Relaxed point defects in LuNb3O6 (P-62m)

Each is one defect in a periodic cell, named by the atoms that it adds and removes. Nearby atoms may have rearranged, and its site needn't be the most stable one. Unless it was free, the lattice is the bulk crystal's, which may come from another functional.

One O vacancy (Lu8Nb24O47), relaxed in r2SCAN:
79
Lattice="5.0419 8.7328 0 5.0419 -8.7328 0 0 0 -11.3667" pbc="T T T"
O 5.925 -4.371 -9.848
O 8.371 -2.955 -9.847
O 3.331 -2.942 -9.845
O 0.817 -1.402 -9.84
O 5.834 -1.419 -9.85
O 8.441 0 -9.85
O 0.817 1.402 -9.84
O 5.834 1.419 -9.85
O 3.331 2.942 -9.845
O 8.371 2.955 -9.847
O 5.925 4.371 -9.848
Nb 6.706 -5.849 -8.538
Nb 4.218 -4.366 -8.536
Nb 6.701 -2.894 -8.539
Nb 4.179 -1.471 -8.536
Nb 9.219 -1.474 -8.535
Nb 1.69 0 -8.523
Nb 6.727 0 -8.545
Nb 4.179 1.471 -8.536
Nb 9.219 1.474 -8.535
Nb 6.701 2.894 -8.539
Nb 4.218 4.366 -8.536
Nb 6.706 5.849 -8.538
O 5.847 -7.319 -7.218
O 5.925 -4.367 -7.23
O 3.324 -2.955 -7.222
O 8.367 -2.955 -7.229
O 5.844 -1.406 -7.231
O 3.401 0 -7.219
O 8.438 0 -7.231
O 5.844 1.406 -7.231
O 3.324 2.955 -7.222
O 8.367 2.955 -7.229
O 5.925 4.367 -7.23
O 5.847 7.319 -7.218
Lu 7.557 -4.368 -5.698
Lu 5.026 0 -5.7
Lu 10.077 0 -5.694
Lu 7.557 4.368 -5.698
O 3.338 -5.777 -4.162
O 5.932 -4.368 -4.16
O 3.336 -2.952 -4.157
O 0.818 -1.409 -4.155
O 5.853 -1.412 -4.16
O 8.455 0 -4.162
O 0.818 1.409 -4.155
O 5.853 1.412 -4.16
O 3.336 2.952 -4.157
O 5.932 4.368 -4.16
O 3.338 5.777 -4.162
O 3.411 0 -4.144
Nb 4.191 -7.256 -2.852
Nb 4.224 -4.366 -2.852
Nb 6.713 -2.893 -2.855
Nb 6.749 0 -2.859
Nb 6.713 2.893 -2.855
Nb 4.224 4.366 -2.852
Nb 4.191 7.256 -2.852
Nb 1.67 -2.89 -2.85
Nb 4.191 -1.475 -2.841
Nb 1.705 0 -2.84
Nb 4.191 1.475 -2.841
Nb 1.67 2.89 -2.85
O 5.854 -7.319 -1.538
O 3.335 -5.777 -1.546
O 5.933 -4.365 -1.545
O 3.337 -2.956 -1.541
O 5.871 -1.415 -1.542
O 3.418 0 -1.508
O 8.45 0 -1.546
O 5.871 1.415 -1.542
O 3.337 2.956 -1.541
O 5.933 4.365 -1.545
O 3.335 5.777 -1.546
O 5.854 7.319 -1.538
Lu 7.56 -4.368 -0.006
Lu 5.092 0 -0.032
Lu 10.074 0 -0.009
Lu 7.56 4.368 -0.006
